Relaxed structures from a DFT study of these cases:
- MoO2Cl2 adsorbed on a full inhibitor layer of 3-hexyne (bound by hexyne + H* → C6H11*; 2.7 per nm²) on amorphous TiO2 with 4.1 OH per nm²
- the reaction O-H* + MoO2Cl2 → O-MoO2Cl* + HCl at a full inhibitor layer of 3-hexyne (bound by hexyne + H* → C6H11*; 2.7 per nm²) on amorphous TiO2 with 4.1 OH per nm²
- the reaction O-[C6H11]* + MoO2Cl2 → O-MoOCl2(O[C6H11])* at a full inhibitor layer of 3-hexyne (bound by hexyne + H* → C6H11*; 2.7 per nm²) on amorphous TiO2 with 4.1 OH per nm²
- MoO2Cl2 adsorbed on a full inhibitor layer of 3-hexyne (bound by hexyne + H* → C6H11*; 2.7 per nm²), less one molecule per cell, on amorphous TiO2 with 4.1 OH per nm²
- the reaction O-H* + MoO2Cl2 → O-MoO2Cl* + HCl at a full inhibitor layer of 3-hexyne (bound by hexyne + H* → C6H11*; 2.7 per nm²), less one molecule per cell, on amorphous TiO2 with 4.1 OH per nm²
- the reaction O-[C6H11]* + MoO2Cl2 → O-MoOCl2(O[C6H11])* at a full inhibitor layer of 3-hexyne (bound by hexyne + H* → C6H11*; 2.7 per nm²), less one molecule per cell, on amorphous TiO2 with 4.1 OH per nm²

They can include metastable forms and reference structures, such as a clean host or a free molecule. Learned potentials proposed many of the starting structures, and made any amorphous part.

A slab (C18Cl2H36MoO77Ti36), relaxed in r2SCAN+rVV10 with the first 47 atoms held:
170
Lattice="13 0 0 -6.5 11.2583 0 0 0 27.5" pbc="T T F"
O 7.145 3.862 6
O -3.152 5.491 6.403
O 4.19 3.112 6.476
O 3.922 0.177 6.751
Ti 8.773 4.061 6.781
O -2.293 8.465 6.923
O 9.6 2.466 7.042
Ti 5.65 3.967 7.069
Ti -2.344 6.75 7.476
Ti 3.905 1.723 7.724
O 5.365 5.664 7.66
Ti -2.189 10.043 7.885
O -0.652 6.258 7.987
Ti 9.406 1.253 8.396
O 8.118 4.448 8.43
O 4.618 8.38 8.356
O 4.009 11.092 8.418
O 5.609 2.754 8.466
O 7.615 0.843 8.588
O 2.293 1.978 8.579
O -0.467 9.516 8.633
O -3.709 9.711 8.83
Ti 5.281 6.845 9.042
O 4.681 0.531 9.054
O -3.212 6.684 9.059
O 7.301 7.459 9.077
O 1.489 4.777 9.332
O 6.505 10.214 9.357
Ti 4.756 9.804 9.48
Ti 6.247 1.338 9.596
Ti 8.244 5.801 9.605
Ti 0.101 5.889 9.558
Ti -5.105 9.102 9.731
O 9.809 2.031 9.945
O 3.756 6.204 9.909
Ti 1.299 1.832 10.098
Ti 0.307 9.35 10.187
O 2.165 9.78 10.227
O -0.526 1.768 10.281
O 6.402 5.481 10.282
O 0.693 7.411 10.531
Ti 2.87 4.807 10.566
O -1.097 5.112 10.661
O 4.293 3.589 10.766
O 5.373 8.192 10.752
O -0.17 11.157 10.923
O 1.778 0.325 10.963
O 6.785 2.558 11.122
Ti 10.981 1.424 11.203
O 8.883 5.033 11.156
O -1.381 8.993 11.245
O 1.809 3.084 11.337
O 4.394 10.729 11.263
Ti 5.805 4.246 11.437
O -4.404 8.825 11.457
Ti -2.462 4.963 11.821
Ti 2.685 10.118 11.969
O 10.689 3.07 12.137
O 1.941 5.508 12.095
O 8.832 0.749 12.176
O 4.641 5.582 12.296
Ti 1.51 7.291 12.278
O 3.119 8.128 12.303
Ti -2.809 8.615 12.31
Ti 5.076 7.508 12.368
O 0.935 9.361 12.434
O -2.46 6.788 12.483
Ti -0.718 10.459 12.629
Ti 2.14 0.073 12.737
Ti 7.539 1.861 12.723
O -2.668 10.658 12.732
O 6.807 6.968 12.959
O 11.838 1.196 13.141
Ti 1.829 3.394 13.207
O 6.213 3.916 13.372
O 5.524 8.992 13.404
O 6.414 0.684 13.544
O 2.153 1.649 13.571
O -5.587 10.401 13.715
O -2.214 4.782 13.759
O 0.454 6.856 13.808
Ti -1.513 3.015 13.883
O 0.207 3.654 13.945
H 0.21 5.923 13.914
O -1.186 9.111 13.898
O 3.482 10.364 13.949
O -3.764 8.21 14.035
Ti 7.331 8.37 13.96
Ti 5.339 10.795 13.964
O 8.363 2.738 14.142
Ti 4.661 5.021 14.109
O 3.153 4.052 14.257
Ti -2.922 6.476 14.383
O 4.267 6.757 14.475
O 8.545 5.644 14.949
H 7.541 0.368 14.961
Ti 7.38 4.314 14.992
Ti -0.378 8.233 15.232
O 1.436 8.743 15.335
O 10.724 2.564 15.463
O -1.631 6.854 15.518
H -3.144 10.104 15.52
O 8.295 0.385 15.586
O 5.832 5.157 15.609
O 6.815 7.98 15.643
Ti 2.798 9.777 15.647
O 5.503 11.171 15.709
H 1.367 0.973 15.879
H 3.727 1.242 16.032
Ti 9.029 2.115 15.962
H 5.263 0.375 16.085
H 0.105 2.143 16.116
Ti 5.214 7.221 16.063
O 4.14 8.728 16.158
O 7.91 3.392 16.502
C 4.291 0.475 16.57
C 0.652 1.341 16.623
C -2.958 10.401 16.559
H 0.856 5.023 16.707
O -0.936 9.133 16.713
C 12.66 0.244 16.865
H -3.933 10.499 17.04
C -2.191 9.296 17.222
H 0.17 6.529 17.341
H 2.624 7.124 17.431
H 1.999 2.769 17.474
H 4.47 0.823 17.589
C 0.503 5.524 17.613
H 8.433 6.609 17.58
O 2.451 10.132 17.649
O 9.643 1.377 17.682
H 10.589 1.168 17.786
C 1.384 1.935 17.817
O 5.099 6.739 17.822
H 5.065 10.064 17.832
H 4.854 3.369 18.001
H -0.378 4.992 17.979
C 5.819 10.833 17.981
C 2.815 6.301 18.118
O 7.117 0.958 18.248
H 6.307 4.334 18.241
C -2.612 8.458 18.18
H -4.676 9.02 18.24
H 2.049 1.219 18.298
C 4.098 6.033 18.415
H -1.891 7.714 18.514
H 0.688 2.318 18.565
C 8.494 6.908 18.629
C 5.436 3.918 18.745
C 1.604 5.614 18.666
C -3.986 8.344 18.75
Mo 8.38 0.029 18.825
H 1.855 4.617 19.033
H 9.161 6.208 19.139
H 7.498 6.808 19.062
C 4.597 5.018 19.394
C 6.381 10.911 19.374
H -5.529 10.971 19.353
H 5.786 3.205 19.493
H 1.213 6.17 19.529
H 6.28 8.768 19.694
H -3.984 8.632 19.809
H 12.538 0.559 19.885
H 3.752 4.59 19.936
H 5.208 5.551 20.132
C 5.957 9.688 20.184
Cl 0.803 9.868 20.229
H 4.869 9.643 20.28
Cl 9.653 0.91 20.526
H 6.382 9.714 21.188

A slab (C18Cl2H36MoO77Ti36), relaxed in r2SCAN+rVV10 with the first 47 atoms held:
170
Lattice="13 0 0 -6.5 11.2583 0 0 0 27.5" pbc="T T F"
O 7.145 3.862 6
O -3.152 5.491 6.403
O 4.19 3.112 6.476
O 3.922 0.177 6.751
Ti 8.773 4.061 6.781
O -2.293 8.465 6.923
O 9.6 2.466 7.042
Ti 5.65 3.967 7.069
Ti -2.344 6.75 7.476
Ti 3.905 1.723 7.724
O 5.365 5.664 7.66
Ti -2.189 10.043 7.885
O -0.652 6.258 7.987
Ti 9.406 1.253 8.396
O 8.118 4.448 8.43
O 4.618 8.38 8.356
O 4.009 11.092 8.418
O 5.609 2.754 8.466
O 7.615 0.843 8.588
O 2.293 1.978 8.579
O -0.467 9.516 8.633
O -3.709 9.711 8.83
Ti 5.281 6.845 9.042
O 4.681 0.531 9.054
O -3.212 6.684 9.059
O 7.301 7.459 9.077
O 1.489 4.777 9.332
O 6.505 10.214 9.357
Ti 4.756 9.804 9.48
Ti 6.247 1.338 9.596
Ti 8.244 5.801 9.605
Ti 0.101 5.889 9.558
Ti -5.105 9.102 9.731
O 9.809 2.031 9.945
O 3.756 6.204 9.909
Ti 1.299 1.832 10.098
Ti 0.307 9.35 10.187
O 2.165 9.78 10.227
O -0.526 1.768 10.281
O 6.402 5.481 10.282
O 0.693 7.411 10.531
Ti 2.87 4.807 10.566
O -1.097 5.112 10.661
O 4.293 3.589 10.766
O 5.373 8.192 10.752
O -0.17 11.157 10.923
O 1.778 0.325 10.963
O 6.784 2.558 11.12
Ti 10.982 1.424 11.203
O 8.89 5.034 11.156
O -1.386 8.99 11.233
O 1.806 3.084 11.34
O 4.392 10.731 11.258
Ti 5.804 4.248 11.438
O -4.409 8.824 11.461
Ti -2.458 4.962 11.826
Ti 2.688 10.115 11.968
O 10.688 3.069 12.146
O 1.938 5.506 12.095
O 8.83 0.743 12.178
O 4.634 5.591 12.29
Ti 1.507 7.289 12.279
O 3.117 8.129 12.303
Ti -2.807 8.61 12.304
Ti 5.074 7.514 12.368
O 0.934 9.36 12.427
O -2.459 6.785 12.486
Ti -0.719 10.454 12.624
Ti 2.144 0.074 12.738
Ti 7.532 1.853 12.72
O -2.667 10.651 12.73
O 6.803 6.966 12.96
O 11.841 1.191 13.139
Ti 1.834 3.397 13.211
O 6.205 3.925 13.364
O 5.532 9.004 13.394
O 6.403 0.677 13.544
O 2.176 1.652 13.568
O -5.584 10.41 13.723
O -2.181 4.79 13.768
O 0.443 6.842 13.799
Ti -1.515 3.009 13.889
H 0.188 5.911 13.897
Ti 7.337 8.374 13.949
O -1.184 9.083 13.873
O 0.214 3.62 13.967
O -3.76 8.208 14.034
O 3.492 10.363 13.95
Ti 5.348 10.801 13.975
O 8.345 2.738 14.131
Ti 4.657 5.041 14.102
O 3.152 4.065 14.265
Ti -2.908 6.482 14.392
O 4.267 6.776 14.477
H 7.524 0.352 14.943
O 8.565 5.642 14.948
Ti 7.378 4.323 14.978
Ti -0.368 8.238 15.227
O 1.456 8.725 15.288
H -2.886 10.2 15.311
O 10.69 2.547 15.453
O -1.632 6.882 15.547
O 8.282 0.372 15.564
O 5.839 5.169 15.588
O 6.815 7.993 15.63
Ti 2.794 9.774 15.637
H 1.043 1.332 15.741
O 5.502 11.212 15.718
H 3.647 1.345 15.885
Ti 8.998 2.104 15.963
Ti 5.214 7.247 16.071
H 5.232 0.639 16.216
O 4.152 8.76 16.195
C -2.909 10.486 16.367
C 4.183 0.631 16.515
O 7.877 3.388 16.49
O -0.885 9.251 16.655
H -3.956 10.466 16.67
C 0.73 1.267 16.786
H -0.461 3.097 16.837
H 0.851 5.795 16.753
C 12.617 0.264 16.89
C -2.149 9.45 17.133
H 1.258 3.318 17.177
H 1.587 0.881 17.343
C 0.403 2.657 17.333
H 4.594 3.988 17.453
H 4.136 0.974 17.552
H 8.427 6.897 17.602
O 2.369 10.11 17.633
O 9.571 1.362 17.688
C 0.552 6.179 17.734
H 0.392 7.26 17.659
H 10.516 1.15 17.812
O 5.184 6.68 17.805
H -0.405 5.725 17.997
H 4.923 10.189 17.954
C 5.708 10.937 18.03
O 7.03 0.965 18.174
C 4.118 5.917 18.208
H 2.902 7.593 18.195
C -2.57 8.705 18.164
H -4.621 9.326 18.223
H 0.196 2.619 18.405
C 4.452 4.47 18.426
C 2.931 6.522 18.381
C 8.501 7.212 18.645
H -1.851 7.996 18.567
H 6.585 4.7 18.742
C -3.945 8.637 18.736
Mo 8.257 0.01 18.787
C 1.636 5.897 18.777
H 3.605 3.975 18.905
H 1.742 4.822 18.925
H 7.506 7.137 19.085
H 9.156 6.508 19.163
H 0.892 0.1 19.281
C 5.721 4.277 19.255
H 5.912 3.214 19.408
C 6.319 11.155 19.381
H 1.307 6.316 19.736
H -3.927 8.944 19.789
H 6.485 9.041 19.841
H 12.392 0.787 19.859
Cl 0.594 9.851 20.124
H 5.63 4.757 20.231
C 6.091 9.952 20.292
Cl 9.485 0.843 20.537
H 5.024 9.8 20.467
H 6.572 10.094 21.26

A slab (C18Cl2H36MoO77Ti36), relaxed in r2SCAN+rVV10 with the first 47 atoms held:
170
Lattice="13 0 0 -6.5 11.2583 0 0 0 27.5" pbc="T T F"
O 7.145 3.862 6
O -3.152 5.491 6.403
O 4.19 3.112 6.476
O 3.922 0.177 6.751
Ti 8.773 4.061 6.781
O -2.293 8.465 6.923
O 9.6 2.466 7.042
Ti 5.65 3.967 7.069
Ti -2.344 6.75 7.476
Ti 3.905 1.723 7.724
O 5.365 5.664 7.66
Ti -2.189 10.043 7.885
O -0.652 6.258 7.987
Ti 9.406 1.253 8.396
O 8.118 4.448 8.43
O 4.618 8.38 8.356
O 4.009 11.092 8.418
O 5.609 2.754 8.466
O 7.615 0.843 8.588
O 2.293 1.978 8.579
O -0.467 9.516 8.633
O -3.709 9.711 8.83
Ti 5.281 6.845 9.042
O 4.681 0.531 9.054
O -3.212 6.684 9.059
O 7.301 7.459 9.077
O 1.489 4.777 9.332
O 6.505 10.214 9.357
Ti 4.756 9.804 9.48
Ti 6.247 1.338 9.596
Ti 8.244 5.801 9.605
Ti 0.101 5.889 9.558
Ti -5.105 9.102 9.731
O 9.809 2.031 9.945
O 3.756 6.204 9.909
Ti 1.299 1.832 10.098
Ti 0.307 9.35 10.187
O 2.165 9.78 10.227
O -0.526 1.768 10.281
O 6.402 5.481 10.282
O 0.693 7.411 10.531
Ti 2.87 4.807 10.566
O -1.097 5.112 10.661
O 4.293 3.589 10.766
O 5.373 8.192 10.752
O -0.17 11.157 10.923
O 1.778 0.325 10.963
O 6.788 2.554 11.114
Ti 10.982 1.428 11.205
O 8.885 5.039 11.158
O 1.806 3.087 11.335
O -1.381 8.994 11.255
O 4.395 10.731 11.265
Ti 5.809 4.242 11.43
O -4.414 8.829 11.466
Ti -2.458 4.971 11.823
Ti 2.687 10.109 11.968
O 10.691 3.077 12.14
O 1.934 5.509 12.102
O 8.831 0.742 12.173
O 4.639 5.572 12.284
Ti 1.504 7.294 12.286
O 3.116 8.123 12.302
Ti -2.818 8.62 12.314
Ti 5.078 7.497 12.365
O 0.936 9.357 12.428
O -2.459 6.797 12.485
Ti -0.718 10.447 12.636
Ti 2.141 0.071 12.737
Ti 7.531 1.844 12.71
O -2.67 10.651 12.735
O 6.814 6.965 12.942
O 11.839 1.201 13.143
Ti 1.839 3.401 13.206
O 6.229 3.913 13.359
O 5.527 8.991 13.387
O 6.407 0.683 13.545
O 2.178 1.653 13.554
O -5.596 10.414 13.725
O -2.169 4.802 13.758
O 0.449 6.885 13.832
Ti -1.496 3.021 13.879
H 0.185 5.957 13.935
Ti 7.336 8.373 13.939
O -1.168 9.13 13.925
O 3.483 10.362 13.947
Ti 5.335 10.789 13.949
O 0.229 3.632 13.972
O -3.758 8.219 14.041
O 8.37 2.726 14.128
Ti 4.666 5.017 14.096
O 3.157 4.054 14.266
Ti -2.906 6.485 14.39
O 4.298 6.746 14.458
O 8.565 5.627 14.94
Ti 7.387 4.31 14.975
H 7.493 0.338 15.061
Ti -0.37 8.253 15.272
O 1.467 8.771 15.321
O 10.72 2.593 15.449
O 8.287 0.384 15.631
H 0.993 1.194 15.562
O 5.842 5.134 15.598
O -1.648 6.879 15.553
O 6.819 7.963 15.613
Ti 2.844 9.766 15.658
O 5.439 11.116 15.72
H 5.177 0.452 15.806
Ti 9.019 2.107 15.903
Ti 5.244 7.187 16.078
O 4.135 8.65 16.184
H 3.972 1.506 16.537
O 7.898 3.362 16.487
H 0.996 5.524 16.525
C 0.839 1.027 16.629
O -0.798 9.214 16.716
C 4.742 0.762 16.758
C 6.275 11.24 16.796
H -3.113 10.343 16.869
H 1.779 0.629 17.015
H -0.4 2.784 16.958
H 1.332 3.07 17.119
C 0.534 2.353 17.324
H 5.522 1.241 17.356
H 0.482 6.99 17.392
C 0.662 5.913 17.491
C -2.35 10.818 17.499
O 2.64 10.284 17.611
O 9.733 1.481 17.69
H 5.057 3.976 17.656
H -0.293 5.45 17.741
O 5.28 6.656 17.835
H 5.326 9.701 17.831
C -1.317 9.783 17.821
C 6.104 10.458 17.873
H 2.914 7.422 17.97
H 10.376 2.103 18.061
C 4.239 5.847 18.202
C 2.998 6.368 18.224
H -4.648 8.889 18.295
H 0.452 2.224 18.405
H -2.841 11.143 18.417
C 4.658 4.453 18.556
C 1.72 5.684 18.572
H 1.868 4.615 18.73
H 3.787 3.876 18.872
H -0.084 8.653 19.037
C -0.869 9.407 19.029
H -5.26 11.237 19.016
C -5.99 10.425 19.059
Mo 2.93 11.217 19.067
H 6.996 8.259 19.226
C 7.722 9.073 19.168
H 6.614 4.987 19.315
H 1.338 6.087 19.519
C 5.735 4.432 19.641
O 7.927 0.323 19.68
H 6.041 3.406 19.854
H 6.426 10.589 19.971
H -4.652 9.037 20.062
Cl 10.896 1.392 20.229
H -2.208 10.535 20.26
Cl 3.632 9.478 20.363
C -1.349 9.868 20.362
H 5.371 4.881 20.567
H -2.499 8.081 20.819
H -0.56 10.456 20.847
C -1.709 8.687 21.265
H -0.842 8.039 21.417
H -2.047 9.028 22.245

A slab (C18H36O75Ti36), relaxed in r2SCAN+rVV10 with the first 47 atoms held:
165
Lattice="13 0 0 -6.5 11.2583 0 0 0 30" pbc="T T F"
O 7.145 3.862 6
O -3.152 5.491 6.403
O 4.19 3.112 6.476
O 3.922 0.177 6.751
Ti 8.773 4.061 6.781
O -2.293 8.465 6.923
O 9.6 2.466 7.042
Ti 5.65 3.967 7.07
Ti -2.344 6.75 7.475
Ti 3.905 1.723 7.724
O 5.365 5.664 7.66
Ti -2.189 10.043 7.885
O -0.652 6.258 7.987
Ti 9.406 1.253 8.396
O 8.118 4.448 8.43
O 4.618 8.38 8.356
O 4.009 11.092 8.418
O 5.609 2.754 8.466
O 7.615 0.843 8.588
O 2.293 1.978 8.579
O -0.467 9.516 8.633
O -3.709 9.711 8.83
Ti 5.281 6.845 9.042
O 4.681 0.531 9.054
O -3.212 6.684 9.059
O 7.301 7.459 9.077
O 1.489 4.777 9.332
O 6.505 10.214 9.357
Ti 4.756 9.804 9.48
Ti 6.247 1.338 9.596
Ti 8.244 5.801 9.605
Ti 0.101 5.889 9.558
Ti -5.105 9.102 9.731
O 9.809 2.031 9.945
O 3.756 6.204 9.909
Ti 1.299 1.832 10.098
Ti 0.307 9.35 10.187
O 2.165 9.78 10.227
O -0.526 1.768 10.281
O 6.402 5.481 10.282
O 0.693 7.411 10.531
Ti 2.87 4.807 10.566
O -1.097 5.112 10.661
O 4.293 3.589 10.766
O 5.373 8.192 10.752
O -0.17 11.157 10.923
O 1.778 0.325 10.963
O 6.783 2.576 11.06
Ti 10.99 1.416 11.193
O 8.9 5.038 11.157
O 1.803 3.083 11.342
O -1.389 8.988 11.27
O 4.385 10.722 11.272
Ti 5.805 4.262 11.442
O -4.387 8.754 11.431
Ti -2.456 4.948 11.835
Ti 2.662 10.143 11.961
O 10.704 3.049 12.139
O 1.961 5.511 12.109
O 8.764 0.729 12.159
Ti 1.526 7.304 12.291
Ti -2.838 8.574 12.334
O 4.692 5.61 12.363
Ti 5.088 7.527 12.378
O 3.134 8.14 12.36
O 0.94 9.356 12.436
O -2.438 6.762 12.532
Ti -0.759 10.417 12.612
Ti 2.138 0.083 12.735
Ti 7.442 1.856 12.672
O -2.708 10.61 12.734
O 6.809 7.005 13.003
O 11.909 1.177 13.092
Ti 1.857 3.409 13.209
O 6.324 3.887 13.301
O 6.236 0.754 13.446
O 5.457 8.979 13.527
O 2.155 1.654 13.579
O -5.581 10.347 13.656
O -2.242 4.733 13.783
Ti -1.482 2.988 13.876
O 0.535 6.926 13.868
O -1.162 9.133 13.931
O 0.242 3.653 13.962
H 0.275 5.998 13.988
O 3.467 10.502 14.036
Ti 5.406 10.825 13.985
O 8.359 2.615 14.124
O -3.771 8.182 14.073
Ti 7.318 8.364 14.057
O 3.233 4.026 14.236
Ti 4.756 4.968 14.18
Ti -2.921 6.436 14.432
O 4.317 6.695 14.664
H 7.072 0.392 14.907
Ti 7.478 4.176 15.038
O 8.536 5.613 15.018
Ti -0.395 8.273 15.312
H -2.081 11.245 15.283
O 10.729 2.398 15.373
O 7.823 0.354 15.532
O -1.576 6.79 15.509
O 1.358 8.87 15.535
O 5.872 4.715 15.642
O 12.31 0.005 15.663
O 6.743 8.028 15.732
Ti 2.676 10.06 15.656
H 1.144 1.668 15.775
Ti 9.007 1.871 15.804
Ti 5.005 7.557 16.126
H 3.744 1.301 16.239
C 4.266 0.344 16.302
O 4.001 9.034 16.38
O 8.125 3.21 16.534
H 5.248 0.515 16.746
O -1.169 9.122 16.711
H -4.024 10.442 16.651
C -0.134 0.365 16.844
C 0.802 1.542 16.804
H -0.633 3.192 16.806
O 9.673 0.339 16.911
C -3.041 10.598 17.113
H 1.018 3.637 17.249
H 3.959 4.073 17.203
H 10.58 0.327 17.261
C 0.253 2.865 17.346
C -2.389 9.246 17.28
H 1.683 1.275 17.394
H 0.326 5.959 17.517
O 4.83 6.589 17.636
H 7.975 6.424 17.674
H 5.429 10.05 17.841
C -2.943 8.219 17.94
H -2.376 7.297 18.005
H -4.964 8.909 18.035
C 6.077 10.914 17.951
H -3.245 11.003 18.111
C 3.984 4.436 18.237
C 3.787 5.921 18.219
H 6.148 4.459 18.333
H -0.01 2.786 18.402
H 0.14 7.482 18.4
C 0.263 6.402 18.515
H 2.792 7.699 18.574
C -4.291 8.245 18.589
C 2.748 6.619 18.697
C 8.093 6.852 18.673
H 5.423 2.935 18.841
H 3.148 3.968 18.759
C 5.31 4.02 18.872
H -0.638 6.014 18.994
H 7.108 6.874 19.142
C 1.514 6.077 19.335
H 8.73 6.179 19.252
H -5.269 11.081 19.286
C -6.362 11.184 19.314
H 1.588 4.998 19.48
H -0.049 0.962 19.615
H -4.216 8.667 19.602
H 5.361 4.342 19.914
H 6.255 9.195 20.081
H 1.398 6.516 20.333
C 6.064 10.234 20.358
H 4.983 10.36 20.445
H 6.505 10.409 21.34

A slab (C18H36O75Ti36), relaxed in r2SCAN+rVV10 with the first 47 atoms held:
165
Lattice="13 0 0 -6.5 11.2583 0 0 0 30" pbc="T T F"
O 7.145 3.862 6
O -3.152 5.491 6.403
O 4.19 3.112 6.476
O 3.922 0.177 6.751
Ti 8.773 4.061 6.781
O -2.293 8.465 6.923
O 9.6 2.466 7.042
Ti 5.65 3.967 7.07
Ti -2.344 6.75 7.475
Ti 3.905 1.723 7.724
O 5.365 5.664 7.66
Ti -2.189 10.043 7.885
O -0.652 6.258 7.987
Ti 9.406 1.253 8.396
O 8.118 4.448 8.43
O 4.618 8.38 8.356
O 4.009 11.092 8.418
O 5.609 2.754 8.466
O 7.615 0.843 8.588
O 2.293 1.978 8.579
O -0.467 9.516 8.633
O -3.709 9.711 8.83
Ti 5.281 6.845 9.042
O 4.681 0.531 9.054
O -3.212 6.684 9.059
O 7.301 7.459 9.077
O 1.489 4.777 9.332
O 6.505 10.214 9.357
Ti 4.756 9.804 9.48
Ti 6.247 1.338 9.596
Ti 8.244 5.801 9.605
Ti 0.101 5.889 9.558
Ti -5.105 9.102 9.731
O 9.809 2.031 9.945
O 3.756 6.204 9.909
Ti 1.299 1.832 10.098
Ti 0.307 9.35 10.187
O 2.165 9.78 10.227
O -0.526 1.768 10.281
O 6.402 5.481 10.282
O 0.693 7.411 10.531
Ti 2.87 4.807 10.566
O -1.097 5.112 10.661
O 4.293 3.589 10.766
O 5.373 8.192 10.752
O -0.17 11.157 10.923
O 1.778 0.325 10.963
O 6.784 2.574 11.06
Ti 10.99 1.42 11.2
O 8.902 5.04 11.157
O 1.808 3.082 11.341
O -1.39 8.986 11.271
O 4.383 10.722 11.276
Ti 5.806 4.261 11.443
O -4.384 8.76 11.428
Ti -2.454 4.948 11.838
Ti 2.662 10.14 11.963
O 10.704 3.051 12.144
O 1.962 5.52 12.101
O 8.758 0.723 12.16
Ti 1.516 7.3 12.291
Ti -2.835 8.574 12.334
O 4.692 5.591 12.374
Ti 5.08 7.51 12.368
O 3.123 8.134 12.359
O 0.923 9.356 12.424
O -2.439 6.762 12.532
Ti -0.758 10.43 12.611
Ti 2.134 0.069 12.724
Ti 7.446 1.861 12.675
O -2.704 10.617 12.726
O 6.804 6.99 12.98
O 11.911 1.178 13.107
Ti 1.862 3.387 13.21
O 6.343 3.872 13.303
O 6.239 0.759 13.455
O 5.442 8.956 13.518
O 2.131 1.635 13.583
O -5.594 10.324 13.618
O -2.227 4.743 13.789
O 0.467 6.869 13.837
Ti -1.465 2.986 13.88
O 0.246 3.678 13.94
H 0.196 5.94 13.922
O -1.193 9.15 13.948
Ti 7.31 8.347 14.036
O 3.486 10.508 14.042
Ti 5.404 10.799 13.981
O 8.398 2.613 14.11
O -3.784 8.172 14.065
O 3.244 4.001 14.223
Ti 4.765 4.943 14.196
Ti -2.934 6.431 14.432
O 4.326 6.661 14.683
H 7.098 0.381 14.908
Ti 7.488 4.152 15.04
O 8.527 5.603 15.021
Ti -0.364 8.232 15.238
O 1.422 8.821 15.246
O 10.788 2.414 15.4
O 7.856 0.34 15.522
O -1.635 6.847 15.548
H 1.744 0.512 15.636
Ti 2.66 10.023 15.648
O 5.876 4.66 15.659
O 6.743 8.003 15.707
O 5.843 11.119 15.68
Ti 9.057 1.86 15.782
Ti 5.011 7.541 16.137
H 0.481 2.611 16.324
O 3.963 8.985 16.396
H 4.856 0.316 16.51
O 8.147 3.177 16.528
C 1.392 0.665 16.655
H 2.204 2.679 16.7
O -0.665 9.154 16.788
C -6.408 11.194 16.816
O 9.737 0.36 16.876
C 1.268 2.164 16.932
H 10.668 0.37 17.143
H 6.158 1.31 17.181
H 2.138 0.22 17.318
C 5.276 0.721 17.433
O 4.877 6.584 17.64
H 7.467 6.172 17.692
H 1.575 8.452 17.783
C -0.053 9.755 17.819
H 4.54 1.396 17.872
H 5.182 10.134 17.936
H 1.021 2.346 17.98
C 6.123 10.675 17.962
H 6.314 4.024 18.217
C 1.154 9.334 18.26
H 2.727 5.538 18.373
C 4.801 5.494 18.437
C -0.877 10.857 18.416
C 7.306 5.86 18.724
C 6.126 4.904 18.843
C 3.594 5.021 18.778
H -1.806 10.393 18.768
H 3.211 2.934 19.009
H 8.218 5.369 19.067
H 3.658 8.606 19.168
H 2.435 10.802 19.163
H -5.22 11.227 19.204
H 6.131 0.008 19.29
H 7.153 6.76 19.324
C -6.217 10.792 19.296
C 1.916 9.875 19.436
C 3.33 3.827 19.637
H 6.915 9.789 19.718
H 1.202 4.183 19.85
H -0.657 1.397 19.903
H 6.041 4.537 19.869
C 2.934 8.857 19.946
H 2.443 7.927 20.24
H 1.229 10.141 20.246
C 12.446 0.373 20.266
H 4.189 3.619 20.281
H 4.942 11.214 20.372
C 2.071 3.993 20.484
H 3.479 9.237 20.812
H 1.866 3.096 21.072
H 2.168 4.836 21.171
H -0.095 0.404 21.256
